Relaxed structures from a DFT study of interstitial Ag in SiO2 (P3221)

They can include metastable forms and reference structures, such as a clean host or a free molecule. Learned potentials proposed many of the starting structures, and made any amorphous part.

A periodic cell (AgO96Si48, net moment 1 μB), relaxed in HSE06:
145
Lattice="-12.2981 4.2602 0 -2.4596 -12.7805 0 7.3788 4.2602 10.8321" pbc="T T T"
Si -6.035 -10.498 0.037
Ag -14.603 -8.324 0.004
Si -8.529 -6.291 0.039
Si -3.626 -6.244 0.004
O -9.576 -1.838 0.647
O -4.668 -1.739 0.643
O -4.588 -10.19 0.664
O -7.077 -6.024 0.682
O -2.175 -5.986 0.651
O -11.928 -5.929 0.654
O -12.162 2.192 0.656
O -7.078 2.49 0.666
O -9.583 1.832 1.049
O -2.314 -2.775 1.136
O -12.044 -2.571 1.14
O -7.104 -2.538 1.122
O -9.523 -6.788 1.205
O -4.62 -6.748 1.172
O -4.602 1.829 1.195
O -2.036 -10.437 1.416
Si -10.992 -6.505 1.817
Si -6.072 -6.535 1.834
Si -1.177 -6.511 1.805
Si -8.545 -2.299 1.794
Si -3.69 -2.274 1.806
Si -11.001 1.923 1.777
Si -6.068 2.021 1.831
Si -3.573 -10.557 1.866
O -11.565 -7.887 2.424
O -1.52 0.735 2.38
O -6.591 -7.923 2.462
O -1.766 -7.821 2.509
O -9.038 -3.669 2.476
O -4.297 -3.554 2.537
O -11.322 0.529 2.496
O -6.561 0.628 2.478
O -3.393 -1.082 2.838
O 1.299 -1.128 2.846
O -1.021 -5.372 2.937
O -8.444 -1.153 2.921
O -6.013 -5.45 3.028
O -10.888 -5.438 3.026
O -6.029 3.143 2.989
O -3.734 -9.522 3.093
Si -2.473 0.059 3.497
Si -7.523 -8.522 3.635
Si -9.966 -4.28 3.644
Si -0.054 -4.286 3.611
Si -7.523 -0.025 3.599
Si -10.051 4.245 3.552
Si -2.671 -8.456 3.676
Si -5.157 -4.264 3.689
O -0.951 -3.066 4.149
O -3.441 1.17 4.132
O -8.495 1.093 4.226
O 1.307 1.097 4.238
O -8.416 -7.363 4.304
O -10.902 -3.13 4.274
O -3.556 -7.315 4.37
O -6.15 -3.189 4.351
O -1.546 -0.566 4.655
O -9.13 3.577 4.695
O -1.695 -9.154 4.754
O -9.028 -4.867 4.817
O 0.796 -4.911 4.827
O -4.153 -4.821 4.819
O -6.62 -0.656 4.776
O -4.145 3.611 4.791
Si -1.054 -1.95 5.307
Si -8.559 2.231 5.366
Si -3.604 2.204 5.353
Si 1.275 2.236 5.379
Si 1.314 -6.3 5.456
Si -8.51 -6.246 5.461
Si -3.61 -6.175 5.496
Si -6.119 -2.022 5.466
O -4.624 -1.809 6.02
O 0.373 -1.726 6.011
O 2.753 2.437 5.988
O -7.088 2.496 5.966
O -7.075 -5.984 6.139
O -2.135 -5.945 6.095
O -9.546 -1.827 6.139
O -2.201 2.452 6.094
O -2.098 -2.449 6.411
O -4.661 1.575 6.398
O 0.295 -6.801 6.597
O 2.782 -2.514 6.572
O 0.291 1.78 6.572
O -7.079 6.04 6.603
O -4.596 -6.664 6.673
O -7.082 -2.469 6.675
Si -3.53 -2.278 7.11
Si -6.074 1.917 7.083
Si -1.151 -6.512 7.238
Si 1.324 -2.252 7.202
Si -1.157 2.001 7.234
Si 3.735 1.999 7.184
Si -6.049 -6.408 7.307
Si -8.54 -2.273 7.318
O -3.896 -3.732 7.708
O -1.689 -7.899 7.847
O 0.758 -3.617 7.839
O -6.683 0.601 7.768
O -1.606 0.621 7.915
O 3.252 0.627 7.868
O 3.286 -7.928 7.994
O -4.085 5.008 7.995
O -5.853 3.041 8.207
O -3.436 -1.179 8.28
O 3.737 3.172 8.299
O -1.051 -5.423 8.419
O -5.951 -5.22 8.403
O 1.387 -1.14 8.367
O -1.113 3.149 8.367
O 3.794 -5.398 8.458
Si -4.873 -4.119 8.934
Si 2.259 -8.587 9.048
Si -0.122 -4.262 9.028
Si -2.572 -0.05 9.016
Si -7.531 0.025 9.018
Si 2.306 0.007 9.019
Si -5.032 4.168 8.98
Si -0.168 4.279 9.009
O -5.55 -2.733 9.385
O 1.369 1.16 9.634
O -6.14 5.14 9.633
O -1.072 5.451 9.635
O -1.056 -3.151 9.714
O 3.842 -3.074 9.654
O -3.554 1.057 9.654
O 1.423 -7.444 9.794
O 0.85 -4.892 10.146
O -4.027 -4.797 10.136
O -6.538 -0.523 10.146
O -1.673 -0.665 10.204
O 3.214 -0.602 10.204
O 5.561 3.346 10.165
O -4.139 3.547 10.163
O 0.742 3.645 10.181
Si -6.016 -1.919 10.816
Si 6.056 1.939 10.813
Si -3.642 2.163 10.821
Si 1.268 2.26 10.807
Si -1.128 6.578 10.785

A periodic cell (AgO96Si48, charge +1), relaxed in HSE06:
145
Lattice="-12.2981 4.2602 0 -2.4596 -12.7805 0 7.3788 4.2602 10.8321" pbc="T T T"
Si -6.039 -10.564 0.007
Si -3.605 -6.263 0.014
Si -13.501 -6.25 0.02
Si -8.341 -6.051 0.012
Si -10.999 -1.983 0.023
Si -6.079 -2.022 0.023
O -11.981 -6.053 0.534
O -7.282 2.429 0.586
O -2.149 -6.022 0.651
O -4.629 -1.777 0.669
O -9.542 -1.73 0.659
O -12.023 2.501 0.651
O -4.646 -10.428 0.776
O -6.992 -5.773 0.802
O -9.488 -6.646 1.013
O -4.755 1.777 1.008
O -2.169 -2.528 1.136
O -4.601 -6.772 1.18
O -11.998 -2.472 1.192
O -7.09 -2.513 1.177
O -9.659 1.534 1.197
O -2.13 -10.927 1.264
Si -10.957 -6.47 1.711
Si -6.176 1.986 1.712
Si -1.167 -6.524 1.826
Si -3.605 -2.269 1.81
Si -8.541 -2.244 1.815
Si -11.073 1.975 1.84
Si -3.59 -10.789 1.932
Si -6.012 -6.478 1.887
O -11.417 -7.893 2.306
O -6.648 -7.862 2.403
O -1.69 -7.913 2.449
O -9.076 -3.623 2.445
O -6.623 0.609 2.402
O -4.107 -3.641 2.486
O 0.624 -3.59 2.532
O -1.534 0.598 2.628
O -6.076 3.149 2.816
O -10.927 -5.377 2.882
O -3.503 -1.13 2.942
O 1.454 -1.111 2.913
O -3.583 -9.612 3.036
O -1.141 -5.439 3.019
O -8.462 -1.147 2.993
O -5.877 -5.46 3.12
Si -7.598 -8.53 3.528
Si -9.884 4.298 3.499
Si -10.01 -4.253 3.594
Si -7.516 0 3.603
Si -2.6 -8.491 3.651
Si -0.246 -4.286 3.686
Si -4.992 -4.244 3.688
Si -2.591 -0.031 3.675
O 1.497 1.197 4.127
O -8.576 -7.418 4.16
O -3.558 1.123 4.243
O -8.429 1.161 4.235
O -3.464 -7.317 4.337
O -10.954 -3.143 4.276
O -5.955 -3.108 4.295
O -1.204 -3.199 4.382
O -8.923 3.705 4.645
O -9.086 -4.916 4.733
O -4.227 3.603 4.689
O -1.651 -9.137 4.784
O 0.752 -4.898 4.793
O -6.556 -0.604 4.752
O -4.043 -4.802 4.867
O -1.783 -0.697 4.9
Si -8.584 -6.318 5.339
Si -8.461 2.331 5.341
Si 1.3 -6.27 5.425
Si -6.066 -1.976 5.433
Si 1.324 2.23 5.352
Si -3.642 2.267 5.375
Si -3.569 -6.204 5.499
Si -1.237 -2.07 5.528
O -7.088 -6.16 5.907
O -9.531 -1.764 6.034
O -7.015 2.531 6.008
O -2.18 2.559 5.99
O 0.238 -1.813 6.114
O -4.635 -1.745 6.145
O 2.732 2.471 6.085
O -2.147 -5.943 6.21
O 0.252 1.628 6.398
O 2.799 -2.334 6.495
O -7.089 5.998 6.541
O -4.622 -6.693 6.624
O 0.327 -6.738 6.626
O -7.079 -2.471 6.583
O -4.598 1.769 6.578
O -2.21 -2.578 6.721
Si -6.139 -6.551 7.14
Si -1.157 1.976 7.094
Si -8.541 -2.244 7.212
Si 1.369 -2.202 7.187
Si -6.062 2.01 7.201
Si 3.77 1.989 7.217
Si -1.089 -6.437 7.316
Si -3.673 -2.265 7.317
O 1.044 -3.647 7.83
O -6.615 0.635 7.835
O -1.768 0.643 7.763
O -4.13 4.861 7.848
O -9.034 -3.635 7.851
O 3.277 0.616 7.891
O -1.618 -7.773 8.019
O -4.254 -3.626 8.015
O -6.259 -5.35 8.225
O -0.941 3.071 8.25
O 3.812 -5.381 8.368
O -0.921 -5.257 8.441
O 1.389 -1.116 8.376
O -6.006 3.112 8.376
O 3.856 3.122 8.358
O -3.523 -1.17 8.493
Si 2.333 -8.526 9.004
Si -5.344 -4.321 9.015
Si 0.158 -4.195 9.032
Si -7.539 0.015 9.004
Si -2.592 0.048 9.007
Si 2.332 0.007 9.043
Si -0.127 4.21 9.02
Si -5.069 4.252 9.014
O 1.407 -7.375 9.644
O -5.996 5.403 9.646
O 3.837 -3.112 9.676
O -0.667 -2.946 9.708
O -3.53 1.146 9.705
O 1.384 1.139 9.68
O -1.217 5.219 9.653
O -6.182 -3.183 9.754
Ag -2.631 -3.961 9.931
O -1.528 -0.495 10.105
O -4.492 -5.155 10.151
O 1.01 -4.855 10.206
O -6.603 -0.629 10.154
O 3.24 -0.625 10.213
O -4.141 3.643 10.184
O 0.766 3.615 10.215
O 5.703 3.633 10.18
Si 6.209 2.246 10.816
Si -1.363 6.287 10.827

A periodic cell (AgO96Si48, charge -1), relaxed in HSE06:
145
Lattice="-12.2981 4.2602 0 -2.4596 -12.7805 0 7.3788 4.2602 10.8321" pbc="T T T"
Si -6.074 -10.661 0.013
Si -13.422 -6.242 0.002
Si -11.062 -2.011 0.027
Si -6.118 -1.992 0.017
Si -8.55 2.197 0.003
Si -8.412 -6.054 0.206
O -4.604 -10.406 0.617
O -11.97 -5.975 0.639
O -2.309 -6.015 0.589
O -4.679 -1.777 0.7
O -9.635 -1.75 0.726
O -12.04 2.406 0.675
O -7.102 2.442 0.665
O -7.126 -5.631 1.051
O -2.22 -2.552 1.136
O -12.129 -2.52 1.109
O -7.154 -2.509 1.143
O -2.117 -10.969 1.179
O -9.535 -6.693 1.171
O -9.569 1.717 1.152
O -4.616 1.709 1.202
O -4.476 -6.353 1.553
Si -1.316 -6.499 1.72
Si -3.592 -10.824 1.797
Si -10.992 -6.478 1.814
Si -8.582 -2.252 1.833
Si -3.651 -2.292 1.827
Si -11.012 1.953 1.83
Si -6.069 1.991 1.82
Si -6.013 -6.345 2.003
O -11.529 -7.876 2.399
O -1.781 -7.884 2.425
O -6.561 -7.826 2.398
O -1.579 0.548 2.439
O 0.791 -3.663 2.528
O -9.109 -3.615 2.502
O -4.194 -3.624 2.531
O -6.581 0.634 2.508
O -3.609 -9.698 2.942
O -1.138 -5.401 2.904
O 1.396 -1.146 2.945
O -5.965 3.164 2.919
O -10.939 -5.4 3.009
O -8.45 -1.137 2.991
O -3.512 -1.146 2.96
O -6.042 -5.403 3.327
Si -7.464 -8.489 3.556
Si -2.693 -8.529 3.578
Si -0.206 -4.321 3.622
Si -7.534 0.007 3.643
Si -2.548 -0.03 3.592
Si -9.974 4.27 3.573
Si -10.015 -4.255 3.671
Si -5.019 -4.247 3.768
O -3.702 -7.46 4.235
O -8.399 -7.369 4.231
O 1.374 1.116 4.247
O -3.449 1.152 4.205
O -1.157 -3.175 4.252
O -8.485 1.152 4.252
O -10.955 -3.157 4.358
O -5.902 -3.072 4.418
O -1.733 -9.175 4.709
O -4.065 3.643 4.698
O -8.98 3.678 4.697
O -9.037 -4.885 4.787
O 0.693 -4.942 4.806
O -1.652 -0.66 4.775
O -6.609 -0.586 4.819
O -3.999 -4.868 4.851
Si -8.505 -6.271 5.401
Si -3.59 -6.337 5.391
Si -1.178 -2.061 5.41
Si -8.487 2.308 5.378
Si -3.546 2.273 5.359
Si 1.29 2.265 5.383
Si 1.242 -6.285 5.511
Si -6.073 -1.928 5.522
O -2.072 -6.314 5.872
O 0.295 -1.888 6.021
O -7.015 2.495 5.993
O 2.757 2.516 6.002
O -7.083 -6.024 6.107
O -9.572 -1.734 6.091
O -2.116 2.515 6.054
O -4.646 -1.624 6.208
O -4.563 1.76 6.494
O -7.088 5.969 6.504
O -4.596 -6.744 6.596
O -2.196 -2.492 6.588
O -7.102 -2.444 6.643
O 2.81 -2.369 6.558
O 0.314 1.754 6.565
O 0.304 -6.762 6.715
Si -6.015 1.97 7.149
Si -6.052 -6.531 7.235
Si 1.35 -2.183 7.196
Si -1.134 1.991 7.224
Si 3.766 1.994 7.15
Si -1.229 -6.507 7.281
Si -8.567 -2.191 7.265
Si -3.616 -2.213 7.287
O -6.486 0.55 7.743
O -1.669 -8.003 7.85
O -1.679 0.607 7.85
O 3.232 0.644 7.818
O 3.245 -7.83 7.933
O -4.149 -3.604 7.914
O -4.109 4.871 7.879
O 0.993 -3.533 8.003
O 1.297 -0.97 8.252
O -5.944 3.075 8.315
O 3.89 3.098 8.308
O -5.991 -5.415 8.402
O 3.831 -5.309 8.394
O -1.082 3.063 8.424
O -3.446 -1.185 8.511
Ag -1.697 -4.721 8.729
Si 2.331 -8.574 9.026
Si -7.425 0.052 8.97
Si 2.29 0.066 8.997
Si -5.067 4.224 9.007
Si -0.144 4.232 9.027
Si -5.074 -4.279 9.058
Si -2.555 0.031 9.076
Si 0.854 -3.579 9.62
O 4.127 -2.969 9.569
O 1.356 1.224 9.629
O -6.027 5.342 9.65
O -5.999 -3.167 9.739
O -3.527 1.154 9.68
O -1.117 5.359 9.663
O 1.325 -7.571 9.757
O -0.64 -2.949 9.958
O 0.772 -5.102 10.103
O -6.514 -0.642 10.109
O -4.105 -4.912 10.192
O 3.187 -0.563 10.152
O -4.148 3.635 10.189
O 5.744 3.565 10.156
O -1.599 -0.506 10.257
O 0.747 3.671 10.253
O 1.942 -2.788 10.404
Si 3.494 -2.047 10.806
Si 6.195 2.178 10.828

A periodic cell (AgO96Si48, charge +2, net moment 1 μB), relaxed in HSE06:
145
Lattice="-12.2981 4.2602 0 -2.4596 -12.7805 0 7.3788 4.2602 10.8321" pbc="T T T"
Si -13.528 -6.239 0.012
Si -8.392 -6.08 0.006
Si -10.994 -1.958 0.041
Si -6.078 -2.016 0.023
Si -8.709 2.018 0.043
O -12.012 -6.038 0.539
O -2.153 -6.031 0.632
O -12.014 2.516 0.636
O -7.249 2.477 0.6
O -4.627 -1.773 0.662
O -9.539 -1.704 0.681
O -4.644 -10.387 0.75
O -7.034 -5.883 0.775
O -9.575 -6.778 0.909
O -4.74 1.791 1.021
O -2.151 -10.957 1.24
O -4.608 -6.774 1.161
O -11.997 -2.463 1.197
O -7.089 -2.511 1.176
O -2.163 -2.507 1.152
O -9.66 1.586 1.221
Si -11.009 -6.501 1.709
Si -6.146 1.997 1.748
Si -1.176 -6.527 1.815
Si -3.611 -2.267 1.811
Si -8.534 -2.237 1.826
Si -3.607 -10.793 1.914
Si -6.011 -6.511 1.883
Si -11.102 1.985 1.853
O -11.477 -7.918 2.297
O -6.618 -7.895 2.425
O -1.686 -7.927 2.427
O -9.072 -3.623 2.442
O -6.637 0.622 2.398
O -4.114 -3.646 2.474
O 0.609 -3.603 2.506
O -1.583 0.594 2.586
O -10.866 -5.415 2.865
O 1.405 -1.122 2.948
O -6.063 3.154 2.851
O -3.576 -9.632 3.029
O -1.168 -5.441 3.01
O -8.444 -1.152 3.013
O -3.533 -1.137 2.957
O -5.913 -5.448 3.077
Si -9.922 4.285 3.522
Si -7.576 -8.529 3.565
Si -2.597 -8.501 3.63
Si -9.996 -4.261 3.595
Si -7.502 -0.002 3.621
Si -0.258 -4.295 3.67
Si -5.014 -4.248 3.665
Si -2.614 -0.027 3.663
O 1.48 1.199 4.146
O -8.542 -7.396 4.172
O -3.571 1.127 4.247
O -3.476 -7.323 4.292
O -10.973 -3.173 4.267
O -5.974 -3.114 4.281
O -8.414 1.155 4.26
O -1.194 -3.196 4.379
O -8.934 3.696 4.645
O -9.074 -4.904 4.744
O -4.218 3.608 4.733
O -1.65 -9.124 4.778
O 0.747 -4.916 4.765
O -6.523 -0.605 4.757
O -4.082 -4.821 4.852
O -1.778 -0.682 4.878
Si -8.572 -6.303 5.36
Si 1.292 -6.285 5.403
Si -6.07 -1.995 5.43
Si 1.33 2.25 5.361
Si -8.45 2.336 5.355
Si -3.638 2.258 5.394
Si -3.584 -6.224 5.46
Si -1.21 -2.046 5.502
O -7.084 -6.124 5.948
O -9.539 -1.784 6.012
O -2.169 2.54 5.995
O -7.002 2.551 6.015
O 0.269 -1.777 6.076
O 2.751 2.491 6.068
O -2.16 -5.953 6.173
O -4.635 -1.817 6.16
O 0.277 1.668 6.438
O 2.816 -2.328 6.519
O -7.084 5.999 6.55
O -4.612 -6.737 6.599
O 0.32 -6.722 6.626
O -7.084 -2.475 6.583
O -4.59 1.757 6.598
O -2.162 -2.54 6.728
Si -6.114 -6.57 7.142
Si -1.148 1.987 7.111
Si -8.554 -2.249 7.199
Si 1.372 -2.173 7.172
Si -6.058 2.015 7.21
Si 3.769 1.993 7.213
Si -1.116 -6.46 7.277
Si -3.624 -2.237 7.316
O -9.039 -3.636 7.849
O 0.997 -3.622 7.804
O -6.626 0.638 7.828
O -1.734 0.644 7.785
O 3.252 0.62 7.873
O -4.128 4.863 7.864
O -1.641 -7.78 8.004
O -4.101 -3.617 8.115
O -6.146 -5.37 8.25
O 3.785 -5.372 8.343
O -0.981 3.088 8.274
O -0.981 -5.264 8.425
O 1.368 -1.118 8.388
O -5.999 3.109 8.393
O 3.848 3.12 8.363
O -3.523 -1.137 8.486
Si 2.325 -8.525 9.002
Si -5.296 -4.293 9.018
Si 0.147 -4.23 8.982
Si -7.565 0.021 8.984
Si 2.321 0.017 9.038
Si -2.591 0.076 9.013
Si -0.136 4.21 9.026
Si -5.074 4.257 9.029
O 1.397 -7.368 9.637
O -6.156 -3.176 9.737
O 3.812 -3.104 9.654
O -0.812 -3.027 9.674
O 1.371 1.146 9.677
O -3.513 1.172 9.719
O -1.201 5.254 9.673
O -6.002 5.413 9.651
Ag -2.575 -4.06 9.928
O -6.638 -0.632 10.138
O -1.55 -0.517 10.12
O -4.351 -5.07 10.182
O 0.969 -4.854 10.184
O 3.232 -0.616 10.206
O 0.762 3.626 10.22
O 5.7 3.646 10.18
O -4.137 3.666 10.203
Si 1.341 -6.298 10.83
Si 3.769 -1.998 10.828
Si 6.203 2.259 10.819

A periodic cell (AgO96Si48, charge +1), relaxed in HSE06:
145
Lattice="-12.2981 4.2602 0 -2.4596 -12.7805 0 7.3788 4.2602 10.8321" pbc="T T T"
Si -6.113 -10.512 0.02
Si -8.515 -6.265 0.013
Si -3.611 -6.246 0.022
Si -13.252 -6.056 0.012
Si -10.988 -2.023 0.023
Si -8.488 2.213 0.008
O -4.592 -10.316 0.532
O -12.191 2.432 0.586
O -7.06 -6.024 0.651
O -2.154 -5.993 0.658
O -9.539 -1.778 0.669
O -4.635 -1.762 0.652
O -11.904 -5.776 0.804
O -7.096 2.348 0.778
O -2.101 -10.915 1.01
O -9.665 1.775 1.008
O -7.079 -2.531 1.136
O -9.512 -6.774 1.179
O -4.61 -6.734 1.192
O -2.27 -2.725 1.198
O -12 -2.515 1.176
O -4.579 1.853 1.266
Si -3.569 -10.735 1.708
Si -11.086 1.986 1.711
Si -6.077 -6.527 1.826
Si -1.152 -6.507 1.815
Si -8.514 -2.271 1.81
Si -3.685 -2.287 1.841
Si -10.922 -6.48 1.888
Si -6.039 1.989 1.934
O -1.573 0.624 2.305
O -11.557 -7.865 2.404
O -6.6 -7.915 2.45
O -1.687 -7.886 2.444
O -11.535 0.608 2.399
O -9.016 -3.643 2.486
O -4.284 -3.593 2.532
O -6.441 0.595 2.631
O 1.314 -1.114 2.818
O -3.537 -9.641 2.88
O -8.412 -1.131 2.942
O -3.458 -1.114 2.916
O -6.052 -5.441 3.018
O -1.075 -5.409 2.992
O -6.033 3.167 3.038
O -10.786 -5.463 3.12
Si -2.497 0.035 3.5
Si -10.047 4.247 3.529
Si -2.622 -8.517 3.592
Si -0.129 -4.261 3.601
Si -7.509 -8.493 3.653
Si -5.155 -4.288 3.686
Si -9.901 -4.246 3.688
Si -7.5 -0.033 3.676
O -3.413 1.194 4.129
O -1.042 -3.101 4.234
O -8.466 1.12 4.244
O 1.273 1.1 4.161
O -3.566 -7.407 4.273
O -8.373 -7.319 4.339
O -10.866 -3.111 4.294
O -6.113 -3.202 4.382
O -1.534 -0.557 4.644
O -1.697 -9.179 4.732
O 0.831 -4.866 4.75
O -9.136 3.601 4.691
O -4.158 -4.902 4.792
O -4.1 3.642 4.784
O -8.952 -4.803 4.867
O -6.693 -0.7 4.901
Si -1.073 -1.93 5.34
Si 1.265 2.2 5.339
Si -3.609 -6.274 5.423
Si 1.321 -6.238 5.432
Si -3.585 2.228 5.353
Si -8.551 2.265 5.376
Si -8.478 -6.205 5.499
Si -6.147 -2.074 5.528
O 2.76 2.36 5.907
O -2.143 -6.028 6.033
O 0.374 -1.732 6.007
O -7.089 2.556 5.992
O -4.673 -1.817 6.116
O -9.545 -1.745 6.143
O -2.176 2.469 6.085
O -7.056 -5.944 6.212
O -4.657 1.628 6.401
O -2.11 -2.334 6.495
O 0.3 1.735 6.542
O -4.583 -6.743 6.624
O 0.309 -6.732 6.582
O 2.791 -2.494 6.579
O -7.072 6.087 6.625
O -7.122 -2.582 6.721
Si -6.066 1.975 7.097
Si 3.709 1.968 7.14
Si -1.153 -6.507 7.211
Si 1.326 -2.253 7.201
Si -3.54 -2.204 7.187
Si -1.139 1.987 7.217
Si -5.998 -6.44 7.315
Si -8.585 -2.267 7.315
O -3.862 -3.649 7.831
O 0.773 -3.627 7.835
O -6.677 0.641 7.765
O 3.258 0.598 7.847
O -1.645 -7.897 7.851
O -1.632 0.614 7.891
O 3.129 -7.886 8.013
O -4.069 5.005 8.019
O 3.587 3.167 8.227
O -5.853 3.071 8.253
O -1.099 -5.382 8.367
O -5.826 -5.261 8.441
O -3.521 -1.118 8.377
O 1.382 -1.15 8.376
O -1.053 3.12 8.358
O 3.865 -5.432 8.491
Si 2.042 -8.582 9.016
Si -4.747 -4.198 9.033
Si -0.151 -4.247 9.004
Si -7.502 0.045 9.008
Si -2.578 0.006 9.043
Si 2.319 -0.011 9.013
Si -5.038 4.209 9.022
Si -0.116 4.253 9.004
O 1.393 1.14 9.646
O -1.042 5.403 9.644
O -1.073 -3.113 9.675
O 3.858 -3.118 9.706
O -5.574 -2.949 9.708
O -3.526 1.138 9.68
O -6.126 5.22 9.654
O 1.202 -7.444 9.754
Ag -7.539 -3.964 9.913
O -6.44 -0.501 10.105
O -3.896 -4.858 10.207
O 0.783 -4.891 10.154
O -1.67 -0.626 10.213
O 3.248 -0.62 10.183
O 5.356 3.368 10.152
O -4.144 3.614 10.216
O 0.795 3.63 10.179
Si 6.026 2.029 10.828
Si 1.3 2.243 10.816

A periodic cell (AgO96Si48, net moment 1 μB), relaxed in HSE06:
145
Lattice="-12.2981 4.2602 0 -2.4596 -12.7805 0 7.3788 4.2602 10.8321" pbc="T T T"
Si -11.049 -2.007 0.033
Si -6.123 -2.026 0.029
Si -8.546 2.205 0.027
Si -8.423 -6.068 0.2
O -4.646 -10.327 0.611
O -2.313 -6.028 0.602
O -7.081 2.443 0.645
O -11.984 -5.982 0.674
O -9.613 -1.756 0.723
O -4.675 -1.794 0.681
O -12.028 2.41 0.661
O -7.112 -5.659 1.013
O -2.16 -10.974 1.127
O -12.115 -2.502 1.122
O -2.211 -2.542 1.141
O -9.539 -6.693 1.18
O -7.144 -2.537 1.167
O -9.563 1.735 1.168
O -4.622 1.719 1.199
O -4.487 -6.406 1.536
Si -1.306 -6.502 1.723
Si -3.621 -10.794 1.771
Si -10.994 -6.49 1.835
Si -8.577 -2.266 1.845
Si -3.65 -2.295 1.819
Si -11.019 1.961 1.83
Si -6.072 1.988 1.829
Si -6.02 -6.37 1.99
O -11.514 -7.899 2.414
O -1.747 -7.896 2.428
O -6.586 -7.841 2.39
O -1.625 0.577 2.403
O 0.788 -3.667 2.51
O -9.119 -3.627 2.506
O -4.192 -3.632 2.519
O -6.599 0.628 2.496
O -3.588 -9.69 2.943
O -1.142 -5.412 2.923
O -3.529 -1.146 2.95
O 1.38 -1.145 2.95
O -5.983 3.154 2.933
O -10.943 -5.414 3.035
O -8.449 -1.154 3.007
O -6.04 -5.42 3.308
Si -7.481 -8.493 3.56
Si -2.66 -8.534 3.578
Si -0.208 -4.312 3.606
Si -7.534 0 3.648
Si -2.571 -0.017 3.568
Si -9.977 4.258 3.582
Si -10.013 -4.269 3.681
Si -5.041 -4.243 3.743
O -8.41 -7.368 4.234
O -1.155 -3.168 4.241
O 1.378 1.128 4.23
O -3.474 1.157 4.19
O -3.629 -7.434 4.256
O -8.486 1.14 4.262
O -10.948 -3.156 4.373
O -5.936 -3.075 4.386
O -1.713 -9.158 4.737
O -1.665 -0.647 4.75
O -9.013 3.658 4.725
O -4.068 3.654 4.697
O -9.042 -4.886 4.807
O 0.697 -4.924 4.8
O -6.594 -0.587 4.819
O -4.027 -4.847 4.853
Si -3.555 2.275 5.347
Si -8.512 -6.278 5.412
Si -3.627 -6.306 5.394
Si -1.166 -2.037 5.383
Si -8.5 2.289 5.396
Si 1.303 2.256 5.382
Si 1.297 -6.248 5.477
Si -6.073 -1.941 5.507
O -2.114 -6.187 5.967
O 0.308 -1.858 5.987
O -7.031 2.493 6.011
O -2.114 2.507 6.027
O 2.761 2.509 6.017
O -7.084 -6.026 6.109
O -9.544 -1.705 6.094
O -4.632 -1.685 6.186
O -4.562 1.765 6.488
O -7.084 5.955 6.52
O -4.6 -6.748 6.601
O -7.089 -2.454 6.643
O -2.155 -2.495 6.588
O 2.796 -2.415 6.573
O 0.319 1.752 6.56
O 0.341 -6.712 6.712
Si -1.176 -6.595 7.201
Si -6.062 -6.525 7.242
Si 1.33 -2.192 7.182
Si -6.012 1.968 7.151
Si -1.135 1.994 7.2
Si 3.768 1.976 7.165
Si -8.547 -2.19 7.273
Si -3.586 -2.213 7.272
O -6.469 0.537 7.731
O 3.225 0.63 7.835
O 3.229 -7.824 7.92
O -4.032 -3.636 7.933
O -1.674 0.628 7.86
O -4.104 4.884 7.899
O -1.623 -7.936 7.953
O 0.893 -3.544 7.97
O 1.287 -0.999 8.26
O -5.929 3.066 8.322
O 3.886 3.094 8.311
O -5.964 -5.387 8.387
O 3.848 -5.315 8.407
O -1.071 3.109 8.367
O -3.448 -1.171 8.483
Ag -1.752 -4.669 8.663
Si 2.338 -8.582 9.024
Si 2.275 0.044 9.004
Si -7.405 0.057 8.966
Si -5.063 4.219 9.018
Si -5.041 -4.266 9.052
Si -2.557 0.037 9.073
Si -0.163 4.223 9.072
O 4.152 -2.952 9.546
Si 0.83 -3.603 9.6
O 1.336 1.206 9.627
O -5.947 -3.136 9.711
O -3.526 1.153 9.689
O -6.032 5.329 9.659
O -1.109 5.385 9.663
O 1.332 -7.584 9.766
O 0.668 -5.154 10.01
O -0.665 -2.977 9.952
O -6.493 -0.622 10.111
O 5.764 3.563 10.142
O -4.053 -4.908 10.171
O 3.15 -0.593 10.171
O -1.604 -0.524 10.245
O -4.128 3.64 10.194
O 0.719 3.642 10.276
O 1.96 -2.881 10.375
Si 1.281 -6.392 10.829
Si 3.499 -2.074 10.8
Si -6.04 -1.97 10.83
Si 6.2 2.176 10.825
